Relaxed structures from a DFT study of Ta at the coincidence interface of Ru(0001) with O-terminated α-quartz SiO2(0001)

They can include metastable forms and reference structures, such as a clean host or a free molecule. Learned potentials proposed many of the starting structures, and made any amorphous part.

A periodic cell (O48Ru90Si20Ta), relaxed in r2SCAN with the first 25 atoms held:
159
Lattice="9.4652 2.342 0 -6.7608 7.0261 0 0.3336 -0.0335 25.4261" pbc="T T T"
Si 2.09 1.326 21.896
Si 6.592 3.058 21.914
Si 3.557 6.033 21.892
Si -1.089 5.077 21.99
O 6.552 4.449 22.728
O 3.452 4.636 22.679
O 1.813 2.608 22.83
O -4.709 7.048 22.891
O 6.249 1.89 23.028
O -1.665 6.231 23.013
O 3.222 7.204 22.991
O -0.812 3.856 23.058
Ru -3.401 7.061 24.588
Ru -0.599 7.055 24.646
Ru 7.449 2.318 24.739
Ru -0.624 2.4 24.715
Ru 2.076 2.408 24.726
Ru 4.856 2.367 24.683
Ru -1.95 4.682 24.677
Ru 0.694 4.678 24.705
Ru 3.458 4.68 24.659
Ru 6.185 4.686 24.655
Ru 2.101 7.044 24.679
Ru -5.979 7.071 24.673
Ru 4.692 7.06 24.674
Ru 1.762 0.848 1.284
Ru -2.32 3.191 1.3
Ru 0.401 3.189 1.319
Ru 3.114 3.193 1.3
Ru 5.807 3.216 1.314
Ru 8.524 3.19 1.295
Ru 1.751 5.531 1.277
Ru 4.461 5.539 1.28
Ru -3.661 5.551 1.263
Ru -0.961 5.555 1.283
Ru -2.301 7.874 1.276
Ru 0.399 7.876 1.325
Ru 3.085 7.885 1.307
Ru 0.401 0.104 3.43
Ru -0.955 2.434 3.442
Ru 1.76 2.438 3.441
Ru 4.451 2.434 3.422
Ru 7.167 2.446 3.44
Ru -2.317 4.784 3.414
Ru 0.407 4.784 3.418
Ru 3.103 4.781 3.429
Ru 5.797 4.787 3.43
Ru -3.65 7.123 3.415
Ru -0.958 7.124 3.433
Ru 1.749 7.112 3.43
Ru 4.46 7.12 3.42
Ru 1.759 0.896 5.566
Ru -2.312 3.242 5.558
Ru 0.403 3.239 5.565
Ru 3.105 3.24 5.561
Ru 5.807 3.239 5.577
Ru 8.518 3.237 5.578
Ru -3.655 5.585 5.564
Ru -0.958 5.583 5.561
Ru 1.75 5.578 5.582
Ru 4.457 5.588 5.561
Ru -2.306 7.922 5.58
Ru 0.395 7.92 5.563
Ru 3.106 7.92 5.568
Ru 0.415 0.142 7.69
Ru -0.955 2.483 7.688
Ru 1.755 2.477 7.704
Ru 4.459 2.48 7.695
Ru 7.153 2.48 7.692
Ru -2.303 4.823 7.706
Ru 0.387 4.822 7.69
Ru 3.115 4.821 7.698
Ru 5.803 4.807 7.702
Ru -3.651 7.162 7.708
Ru -0.963 7.166 7.72
Ru 1.744 7.167 7.694
Ru 4.462 7.158 7.702
Ru 1.79 0.954 9.846
Ru 0.418 3.245 9.804
Ru -2.327 3.262 9.819
Ru 3.078 3.266 9.83
Ru 8.513 3.284 9.799
Ru 1.766 5.615 9.793
Ru 4.465 5.607 9.848
Ru 3.111 7.94 9.789
Ru 0.382 7.957 9.823
Ru 5.808 3.249 9.863
Ru -3.661 5.615 9.852
Ru -0.979 5.642 9.865
Ru -2.306 7.962 9.875
Ru 0.369 0.121 11.78
Ru -0.922 2.489 11.815
Ru 0.437 4.84 11.773
Ru 1.707 7.178 11.819
Ru 4.383 2.543 11.867
Ru 7.26 2.525 11.879
Ru -2.33 4.739 11.884
Ru 3.065 4.887 11.855
Ru 5.821 4.861 11.902
Ru -3.58 7.162 11.921
Ru 4.438 7.236 11.881
Ru -0.956 7.182 12.091
Ta 1.711 2.632 12.529
O 8.771 2.214 13.524
O -2.947 3.454 13.628
O 1.636 4.494 13.591
O 0.545 6.855 13.594
O -0.075 2.405 13.746
O -2.229 7.312 13.739
O 3.344 2.557 13.797
O -4.873 5.25 13.838
Si -0.28 1.012 14.598
Si 1.028 5.67 14.6
Si 4.316 1.599 14.694
Si -3.849 4.335 14.682
O 5.647 2.451 15.079
O 1.182 0.905 15.253
O -0.152 5.011 15.465
O 2.185 6.278 15.533
O -2.795 5.176 15.581
O 4.77 5.737 15.705
O 8.083 3.226 15.756
O 3.606 1.232 16.096
Si 6.686 2.639 16.314
Si -1.45 4.92 16.429
Si 3.381 5.803 16.517
Si 2.078 1.029 16.582
O 3.022 4.317 17.015
O 0.045 8.222 17.03
O -1.512 3.461 17.114
O -4.831 6.667 17.333
O 6.302 3.721 17.454
O 1.611 2.237 17.559
O -1.33 6.034 17.58
O 3.438 6.779 17.802
Si 2.283 3.553 18.227
Si 7.199 4.861 18.192
Si -0.661 7.355 18.203
Si 3.921 8.16 18.486
O 4.931 1.133 18.953
O 1.195 4.498 18.966
O 6.13 5.702 19.047
O 2.646 8.91 19.122
O -1.138 1.91 19.172
O 3.361 3.181 19.345
O 0.481 6.977 19.271
O -4.391 5.664 19.603
Si 1.177 5.738 20.018
Si -0.414 0.792 20.085
Si 4.352 2.149 20.057
Si -3.543 4.444 20.213
O 2.65 6.135 20.549
O 0.967 1.326 20.724
O 5.544 3.013 20.699
O -2.09 4.873 20.76
O 3.551 1.337 21.195
O 8.056 2.721 21.289
O 0.346 5.412 21.36
O 5.085 6.24 21.45

A periodic cell (O48Ru90Si20Ta), relaxed in r2SCAN with the first 25 atoms held:
159
Lattice="9.4652 2.342 0 -6.7608 7.0261 0 0.3336 -0.0335 25.4261" pbc="T T T"
Si 2.09 1.326 21.896
Si 6.592 3.058 21.914
Si 3.557 6.033 21.892
Si -1.089 5.077 21.99
O 6.552 4.449 22.728
O 3.452 4.636 22.679
O 1.813 2.608 22.83
O -4.709 7.048 22.891
O 6.249 1.89 23.028
O -1.665 6.231 23.013
O 3.222 7.204 22.991
O -0.812 3.856 23.058
Ru -3.401 7.061 24.588
Ru -0.599 7.055 24.646
Ru 7.449 2.318 24.739
Ru -0.624 2.4 24.715
Ru 2.076 2.408 24.726
Ru 4.856 2.367 24.683
Ru -1.95 4.682 24.677
Ru 0.694 4.678 24.705
Ru 3.458 4.68 24.659
Ru 6.185 4.686 24.655
Ru 2.101 7.044 24.679
Ru -5.979 7.071 24.673
Ru 4.692 7.06 24.674
Ru 1.764 0.83 1.288
Ru -2.318 3.175 1.301
Ru 0.403 3.174 1.324
Ru 3.115 3.179 1.303
Ru 5.806 3.2 1.317
Ru 8.522 3.173 1.296
Ru -3.66 5.536 1.263
Ru -0.961 5.537 1.287
Ru 1.753 5.516 1.275
Ru 4.462 5.521 1.277
Ru -2.3 7.856 1.279
Ru 0.4 7.861 1.327
Ru 3.087 7.867 1.31
Ru -0.952 2.398 3.446
Ru 1.763 2.399 3.43
Ru 4.455 2.398 3.426
Ru 7.168 2.408 3.445
Ru -2.315 4.744 3.417
Ru 0.41 4.745 3.423
Ru 5.799 4.747 3.432
Ru -6.357 7.088 3.434
Ru -3.65 7.083 3.428
Ru -0.953 7.084 3.432
Ru 1.755 7.074 3.429
Ru 4.459 7.08 3.422
Ru 3.107 4.741 3.452
Ru 1.762 0.829 5.57
Ru -2.302 3.179 5.566
Ru 0.407 3.179 5.584
Ru 3.112 3.178 5.573
Ru 5.809 3.177 5.591
Ru 8.519 3.173 5.568
Ru -3.655 5.523 5.563
Ru -0.951 5.519 5.566
Ru 1.759 5.516 5.572
Ru 4.459 5.521 5.572
Ru -2.298 7.858 5.565
Ru 0.402 7.859 5.563
Ru 3.108 7.857 5.592
Ru -0.945 2.395 7.704
Ru 1.757 2.388 7.694
Ru 4.471 2.388 7.703
Ru 7.163 2.396 7.71
Ru -2.292 4.738 7.704
Ru 0.401 4.737 7.693
Ru 3.117 4.73 7.734
Ru 5.813 4.722 7.702
Ru -6.346 7.079 7.708
Ru -3.64 7.08 7.712
Ru -0.955 7.078 7.715
Ru 1.755 7.082 7.698
Ru 4.469 7.071 7.707
Ru 1.799 0.807 9.842
Ru -2.3 3.159 9.815
Ru 0.406 3.171 9.817
Ru 8.521 3.176 9.821
Ru -3.64 5.528 9.845
Ru 1.781 5.509 9.812
Ru 4.445 5.485 9.846
Ru 3.111 7.824 9.809
Ru 0.378 7.854 9.843
Ru 3.115 3.197 9.858
Ru 5.803 3.165 9.879
Ru -0.949 5.535 9.864
Ru -2.303 7.844 9.893
Ru 1.693 2.341 11.836
Ru 0.457 4.711 11.817
Ru -6.388 7.02 11.812
Ru 1.719 7.078 11.844
Ru -0.912 2.409 11.868
Ru 4.466 2.438 11.9
Ru 7.262 2.417 11.895
Ru -2.316 4.638 11.856
Ru 5.863 4.78 11.902
Ru 4.44 7.101 11.854
Ru -3.727 6.977 12.048
Ru -0.85 7.031 11.997
Ta 3.084 4.601 12.356
O -2.282 7.989 13.45
O 8.867 2.163 13.587
O -3.001 3.657 13.586
O 0.448 6.956 13.648
O 1.589 4.627 13.729
O -4.561 5.754 13.685
O -0.748 2.404 13.835
O 3.918 3.435 13.811
Si -0.326 1.061 14.613
Si 4.467 2.136 14.643
Si -3.768 4.663 14.608
Si 0.981 5.823 14.678
O 1.221 1.257 15.074
O 5.936 2.555 15.132
O 4.712 6.112 15.525
O -0.116 5.15 15.623
O -2.709 5.41 15.572
O 2.14 6.48 15.577
O 3.613 1.652 15.909
O 8.358 3.016 15.981
Si 2.093 1.377 16.422
Si 6.879 2.599 16.447
Si -1.448 5.02 16.507
Si 3.416 6.083 16.478
O -1.577 3.516 17.067
O 3.23 4.599 17.075
O 0.041 8.161 17.109
O -4.751 7.051 17.278
O 1.631 2.591 17.388
O 6.429 3.706 17.538
O 3.544 7.1 17.704
O -1.387 6.04 17.751
Si -2.258 2.612 18.222
Si 2.35 3.805 18.177
Si -0.733 7.402 18.306
Si -5.448 6.125 18.4
O 4.831 1.267 18.889
O 1.226 4.752 18.854
O 6.088 5.817 18.99
O 2.68 9.12 19.027
O -1.127 2.116 19.265
O 3.293 3.298 19.371
O -4.332 5.84 19.539
O 0.348 7.118 19.469
Si 4.297 2.245 20.05
Si 1.149 5.848 20.05
Si -0.424 0.91 20.082
Si -3.566 4.561 20.167
O 2.625 6.212 20.572
O 0.96 1.379 20.745
O 5.522 3.048 20.709
O -2.108 4.922 20.761
O 3.537 1.378 21.174
O 8.041 2.741 21.245
O 0.359 5.346 21.359
O 5.054 6.31 21.381

A periodic cell (O48Ru90Si20Ta), relaxed in r2SCAN with the first 25 atoms held:
159
Lattice="9.4652 2.342 0 -6.7608 7.0261 0 0.3336 -0.0335 25.4261" pbc="T T T"
Si 2.09 1.326 21.896
Si 6.592 3.058 21.914
Si 3.557 6.033 21.892
Si -1.089 5.077 21.99
O 6.552 4.449 22.728
O 3.452 4.636 22.679
O 1.813 2.608 22.83
O -4.709 7.048 22.891
O 6.249 1.89 23.028
O -1.665 6.231 23.013
O 3.222 7.204 22.991
O -0.812 3.856 23.058
Ru -3.401 7.061 24.588
Ru -0.599 7.055 24.646
Ru 7.449 2.318 24.739
Ru -0.624 2.4 24.715
Ru 2.076 2.408 24.726
Ru 4.856 2.367 24.683
Ru -1.95 4.682 24.677
Ru 0.694 4.678 24.705
Ru 3.458 4.68 24.659
Ru 6.185 4.686 24.655
Ru 2.101 7.044 24.679
Ru -5.979 7.071 24.673
Ru 4.692 7.06 24.674
Ru 1.768 0.832 1.288
Ru -2.314 3.178 1.3
Ru 0.407 3.175 1.325
Ru 3.12 3.18 1.303
Ru 5.812 3.201 1.317
Ru 8.527 3.176 1.295
Ru -3.656 5.539 1.262
Ru -0.955 5.541 1.281
Ru 1.756 5.519 1.278
Ru 4.466 5.525 1.279
Ru -2.295 7.858 1.275
Ru 0.403 7.862 1.325
Ru 3.093 7.871 1.308
Ru -0.944 2.402 3.441
Ru 1.776 2.403 3.429
Ru 4.466 2.402 3.426
Ru 7.179 2.411 3.439
Ru 3.119 4.747 3.435
Ru -2.304 4.75 3.413
Ru 0.418 4.755 3.422
Ru 5.81 4.755 3.431
Ru -6.347 7.095 3.433
Ru -3.638 7.086 3.423
Ru -0.943 7.09 3.444
Ru 1.764 7.079 3.429
Ru 4.473 7.086 3.424
Ru 1.779 0.841 5.566
Ru -2.285 3.186 5.563
Ru 0.426 3.184 5.565
Ru 3.13 3.189 5.566
Ru 5.827 3.182 5.59
Ru 8.537 3.185 5.563
Ru -3.635 5.53 5.578
Ru -0.932 5.527 5.568
Ru 1.775 5.524 5.578
Ru 4.477 5.529 5.574
Ru -2.281 7.868 5.567
Ru 0.42 7.868 5.568
Ru 3.131 7.867 5.578
Ru -0.917 2.413 7.701
Ru 1.788 2.397 7.701
Ru 4.493 2.403 7.713
Ru 7.187 2.407 7.696
Ru -2.267 4.75 7.697
Ru 0.429 4.744 7.691
Ru 5.834 4.737 7.707
Ru 3.142 4.751 7.72
Ru -6.317 7.099 7.703
Ru -3.624 7.087 7.7
Ru -0.927 7.091 7.725
Ru 1.781 7.083 7.691
Ru 4.502 7.082 7.714
Ru -2.269 3.175 9.813
Ru 0.432 3.167 9.821
Ru 3.162 3.205 9.846
Ru 8.548 3.2 9.805
Ru 1.782 5.522 9.831
Ru -3.59 5.553 9.845
Ru -0.92 5.556 9.84
Ru 0.415 7.858 9.83
Ru 3.147 7.864 9.793
Ru 1.825 0.832 9.864
Ru 5.845 3.156 9.867
Ru 4.483 5.512 9.863
Ru -2.263 7.866 9.859
Ru 0.481 4.715 11.844
Ru -6.383 7.051 11.796
Ru 1.836 7.079 11.82
Ru 4.505 7.148 11.828
Ru -0.896 2.417 11.867
Ru 1.83 2.424 11.871
Ru 7.287 2.422 11.878
Ru 4.5 2.467 11.919
Ru -2.273 4.67 11.874
Ru 3.064 4.77 11.938
Ru 5.869 4.778 11.896
Ru -3.692 6.986 12.058
Ta -0.851 7.062 12.308
O -2.306 7.947 13.471
O 2.021 9.094 13.54
O -3.066 3.631 13.565
O 1.517 4.919 13.599
O 3.413 3.133 13.657
O -4.552 5.773 13.698
O -0.855 2.323 13.824
O -0.006 6.97 14.051
Si -0.48 0.967 14.601
Si 4.208 2.118 14.64
Si -3.783 4.649 14.612
Si 0.896 5.839 14.786
O 1.028 1.155 15.15
O 5.602 2.728 15.162
O -2.633 5.327 15.527
O 4.677 6.146 15.555
O 2.087 6.527 15.624
O -0.014 4.936 15.762
O 3.453 1.5 15.904
O 8.108 2.925 15.897
Si 6.632 2.575 16.41
Si 1.949 1.261 16.458
Si -1.433 4.884 16.523
Si 3.364 6.041 16.485
O 3.131 4.519 16.98
O -0.212 8.095 16.974
O -1.66 3.383 17.056
O -4.862 6.91 17.27
O 1.573 2.479 17.453
O 6.321 3.615 17.609
O -1.418 5.902 17.776
O 3.501 6.955 17.796
Si 2.332 3.726 18.154
Si 7.148 4.856 18.248
Si -0.786 7.302 18.263
Si -5.498 6.009 18.443
O 1.24 4.659 18.894
O 4.815 1.131 18.954
O 6.073 5.752 19.035
O 2.655 9.029 19.087
O -1.153 2.028 19.256
O 3.363 3.253 19.289
O 0.412 7.07 19.321
O -4.335 5.789 19.545
Si 4.318 2.206 20.039
Si 1.163 5.824 20.019
Si -0.424 0.86 20.102
Si -3.56 4.523 20.184
O 2.63 6.198 20.567
O 0.965 1.36 20.735
O 5.548 3.017 20.685
O -2.103 4.895 20.763
O 3.539 1.399 21.193
O 8.057 2.726 21.291
O 0.34 5.401 21.34
O 5.062 6.303 21.412

A periodic cell (O48Ru90Si20Ta), relaxed in r2SCAN with the first 25 atoms held:
159
Lattice="9.4652 2.342 0 -6.7608 7.0261 0 0.3336 -0.0335 25.4261" pbc="T T T"
Si 2.09 1.326 21.896
Si 6.592 3.058 21.914
Si 3.557 6.033 21.892
Si -1.089 5.077 21.99
O 6.552 4.449 22.728
O 3.452 4.636 22.679
O 1.813 2.608 22.83
O -4.709 7.048 22.891
O 6.249 1.89 23.028
O -1.665 6.231 23.013
O 3.222 7.204 22.991
O -0.812 3.856 23.058
Ru -3.401 7.061 24.588
Ru -0.599 7.055 24.646
Ru 7.449 2.318 24.739
Ru -0.624 2.4 24.715
Ru 2.076 2.408 24.726
Ru 4.856 2.367 24.683
Ru -1.95 4.682 24.677
Ru 0.694 4.678 24.705
Ru 3.458 4.68 24.659
Ru 6.185 4.686 24.655
Ru 2.101 7.044 24.679
Ru -5.979 7.071 24.673
Ru 4.692 7.06 24.674
Ru 1.76 0.832 1.286
Ru -2.321 3.178 1.301
Ru 0.399 3.176 1.323
Ru 3.113 3.178 1.304
Ru 5.803 3.201 1.317
Ru 8.519 3.175 1.296
Ru -3.664 5.54 1.262
Ru -0.965 5.541 1.286
Ru 1.749 5.519 1.279
Ru 4.458 5.525 1.28
Ru -2.306 7.857 1.275
Ru 0.397 7.863 1.327
Ru 3.085 7.871 1.31
Ru -0.961 2.403 3.443
Ru 1.757 2.402 3.429
Ru 4.445 2.402 3.429
Ru 7.161 2.411 3.442
Ru 3.099 4.746 3.438
Ru -2.323 4.751 3.416
Ru 0.4 4.753 3.426
Ru 5.791 4.755 3.431
Ru -6.364 7.093 3.435
Ru -3.657 7.089 3.442
Ru -0.962 7.089 3.43
Ru 1.745 7.08 3.434
Ru 4.453 7.087 3.424
Ru 1.749 0.842 5.577
Ru -2.314 3.185 5.562
Ru 0.391 3.188 5.569
Ru 3.097 3.186 5.58
Ru 5.797 3.187 5.577
Ru 8.502 3.181 5.565
Ru -3.668 5.53 5.568
Ru -0.964 5.529 5.579
Ru 1.744 5.525 5.575
Ru 4.445 5.528 5.572
Ru -2.314 7.867 5.57
Ru 0.391 7.867 5.566
Ru 3.097 7.867 5.589
Ru 0.394 0.062 7.697
Ru -0.963 2.402 7.7
Ru 1.744 2.406 7.693
Ru 4.447 2.405 7.708
Ru 7.141 2.405 7.71
Ru -2.309 4.747 7.694
Ru 3.097 4.741 7.724
Ru 5.793 4.738 7.708
Ru 0.379 4.752 7.708
Ru -3.663 7.092 7.733
Ru -0.971 7.093 7.705
Ru 1.741 7.096 7.713
Ru 4.442 7.084 7.698
Ru 1.777 0.832 9.845
Ru -2.319 3.169 9.816
Ru 0.373 3.17 9.815
Ru 8.495 3.192 9.812
Ru -3.668 5.547 9.844
Ru 1.753 5.526 9.839
Ru -0.983 5.558 9.85
Ru 3.111 7.862 9.824
Ru 3.107 3.175 9.857
Ru 5.785 3.171 9.882
Ru 4.432 5.513 9.862
Ru -2.318 7.851 9.864
Ru 0.366 7.856 9.854
Ru 0.326 0.034 11.814
Ru 0.392 4.71 11.81
Ru -0.939 2.392 11.874
Ru 1.724 2.416 11.865
Ru 7.216 2.413 11.888
Ru 4.436 2.495 11.945
Ru -2.315 4.663 11.858
Ru 3.012 4.704 11.934
Ru 5.811 4.809 11.887
Ru 1.72 7.106 11.858
Ru 4.407 7.089 11.864
Ru -0.889 7.028 12.008
Ta -3.728 6.997 12.287
O -3.094 3.691 13.55
O -2.312 7.944 13.507
O 8.92 2.149 13.613
O 1.53 4.459 13.572
O 0.472 6.853 13.64
O 4.014 3.385 13.785
O -4.415 5.888 13.831
O -0.851 2.381 13.851
Si -0.318 1.072 14.62
Si 1.098 5.677 14.585
Si 4.502 2.146 14.686
Si -3.655 4.702 14.683
O 1.23 1.34 15.056
O 5.998 2.463 15.169
O 2.355 6.341 15.344
O -2.457 5.404 15.493
O 0.114 5.079 15.71
O 4.905 6.205 15.71
O 3.629 1.649 15.939
O 8.416 2.997 16.007
Si 2.095 1.395 16.418
Si 6.939 2.576 16.479
Si -1.273 4.991 16.515
Si 3.485 6.07 16.457
O -1.499 3.502 17.08
O 3.287 4.601 17.088
O -4.792 7.04 17.229
O 0.133 8.157 17.178
O 1.652 2.598 17.403
O 6.469 3.71 17.533
O -1.3 6.027 17.747
O 3.41 7.129 17.66
Si -2.231 2.622 18.223
Si 2.379 3.818 18.178
Si -0.698 7.399 18.334
Si -5.496 6.122 18.363
O 1.251 4.771 18.842
O 4.837 1.254 18.88
O 6.103 5.833 18.965
O 2.662 9.144 19.019
O -1.13 2.138 19.301
O 3.306 3.299 19.379
O -4.366 5.819 19.487
O 0.336 7.12 19.536
Si 4.303 2.233 20.046
Si -0.425 0.919 20.093
Si -3.572 4.57 20.147
Si 1.153 5.839 20.061
O 2.625 6.214 20.577
O 0.964 1.377 20.745
O 5.531 3.035 20.703
O -2.122 4.947 20.762
O 3.538 1.369 21.171
O 8.048 2.742 21.259
O 0.367 5.302 21.358
O 5.05 6.311 21.362

A periodic cell (O48Ru90Si20Ta), relaxed in r2SCAN with the first 25 atoms held:
159
Lattice="9.4652 2.342 0 -6.7608 7.0261 0 0.3336 -0.0335 25.4261" pbc="T T T"
Si 2.09 1.326 21.896
Si 6.592 3.058 21.914
Si 3.557 6.033 21.892
Si -1.089 5.077 21.99
O 6.552 4.449 22.728
O 3.452 4.636 22.679
O 1.813 2.608 22.83
O -4.709 7.048 22.891
O 6.249 1.89 23.028
O -1.665 6.231 23.013
O 3.222 7.204 22.991
O -0.812 3.856 23.058
Ru -3.401 7.061 24.588
Ru -0.599 7.055 24.646
Ru 7.449 2.318 24.739
Ru -0.624 2.4 24.715
Ru 2.076 2.408 24.726
Ru 4.856 2.367 24.683
Ru -1.95 4.682 24.677
Ru 0.694 4.678 24.705
Ru 3.458 4.68 24.659
Ru 6.185 4.686 24.655
Ru 2.101 7.044 24.679
Ru -5.979 7.071 24.673
Ru 4.692 7.06 24.674
Ru 1.759 0.829 1.288
Ru -2.325 3.175 1.298
Ru 0.397 3.172 1.324
Ru 3.113 3.176 1.305
Ru 5.802 3.2 1.312
Ru 8.517 3.173 1.297
Ru -3.665 5.533 1.265
Ru -0.966 5.538 1.287
Ru 1.748 5.515 1.28
Ru 4.458 5.521 1.278
Ru -2.306 7.855 1.279
Ru 0.395 7.859 1.329
Ru 3.082 7.868 1.31
Ru -0.965 2.393 3.443
Ru 1.754 2.394 3.432
Ru 4.443 2.396 3.429
Ru 7.158 2.407 3.443
Ru -2.327 4.741 3.416
Ru 0.397 4.745 3.424
Ru 3.098 4.736 3.434
Ru 5.788 4.746 3.449
Ru -6.368 7.089 3.436
Ru -3.661 7.08 3.43
Ru -0.965 7.081 3.432
Ru 1.743 7.072 3.432
Ru 4.453 7.078 3.423
Ru 1.745 0.827 5.575
Ru -2.321 3.174 5.567
Ru 0.391 3.174 5.57
Ru 3.096 3.174 5.585
Ru 5.792 3.174 5.578
Ru 8.502 3.169 5.582
Ru -3.674 5.516 5.579
Ru -0.966 5.517 5.564
Ru 1.736 5.512 5.572
Ru 4.443 5.519 5.574
Ru -2.319 7.853 5.569
Ru 0.386 7.852 5.562
Ru 3.092 7.856 5.577
Ru -0.973 2.386 7.691
Ru 1.739 2.378 7.709
Ru 4.44 2.382 7.71
Ru 7.141 2.385 7.698
Ru -2.32 4.731 7.694
Ru 0.367 4.73 7.708
Ru 3.096 4.727 7.706
Ru 5.785 4.719 7.728
Ru -6.366 7.08 7.71
Ru -3.67 7.069 7.723
Ru -0.976 7.074 7.706
Ru 1.731 7.076 7.705
Ru 4.447 7.067 7.705
Ru -2.338 3.139 9.813
Ru 0.369 3.148 9.815
Ru 3.104 3.179 9.848
Ru 8.48 3.175 9.819
Ru 1.734 5.506 9.816
Ru 0.354 7.841 9.842
Ru 3.087 7.836 9.802
Ru 1.769 0.81 9.871
Ru 5.781 3.173 9.869
Ru -3.668 5.503 9.865
Ru -0.989 5.528 9.866
Ru 4.448 5.491 9.865
Ru -2.338 7.83 9.886
Ru 0.384 4.679 11.815
Ru -6.435 7.032 11.812
Ru 1.697 7.06 11.834
Ru -0.945 2.368 11.866
Ru 1.707 2.404 11.857
Ru 4.407 2.408 11.894
Ru 7.239 2.397 11.894
Ru -2.335 4.617 11.866
Ru 2.979 4.72 11.883
Ru 4.422 7.128 11.868
Ru -3.719 6.947 12.026
Ru -0.903 7.052 11.995
Ta 5.684 4.684 12.336
O -2.217 8.054 13.484
O 1.649 4.405 13.586
O 0.516 6.774 13.603
O 2.166 9.166 13.625
O -3.047 3.601 13.7
O -4.501 5.745 13.724
O -0.78 2.375 13.848
O 4.555 3.605 13.758
Si -0.246 1.064 14.615
Si 4.701 2.21 14.644
Si 1.159 5.628 14.572
Si -3.661 4.747 14.694
O 1.316 1.325 15.001
O 6.179 2.353 15.226
O -2.451 5.498 15.447
O 2.382 6.321 15.356
O 0.123 5.062 15.663
O 3.675 1.885 15.835
O 4.946 6.261 15.771
O 8.544 3.033 16.046
Si 2.177 1.497 16.355
Si 7.083 2.588 16.543
Si -1.266 5.06 16.47
Si 3.512 6.147 16.49
O -1.521 3.59 17.07
O 3.347 4.712 17.196
O -4.657 7.172 17.24
O 1.679 2.706 17.31
O 0.295 8.211 17.315
O 6.536 3.755 17.518
O 3.424 7.288 17.607
O -1.257 6.12 17.679
Si -2.222 2.694 18.217
Si 2.384 3.871 18.183
Si -5.437 6.249 18.33
Si -0.659 7.446 18.363
O 1.232 4.8 18.841
O 4.858 1.309 18.855
O 6.085 5.877 18.951
O 2.708 9.273 18.962
O -1.123 2.233 19.313
O 3.258 3.284 19.393
O -4.354 5.876 19.483
O 0.283 7.111 19.623
Si 4.291 2.242 20.046
Si -0.427 0.989 20.077
Si -3.58 4.61 20.141
Si 1.142 5.836 20.087
O 2.621 6.213 20.579
O 5.502 3.05 20.724
O 0.951 1.417 20.766
O -2.122 4.966 20.757
O 3.532 1.351 21.156
O 8.031 2.762 21.21
O 0.381 5.265 21.382
O 5.043 6.338 21.351
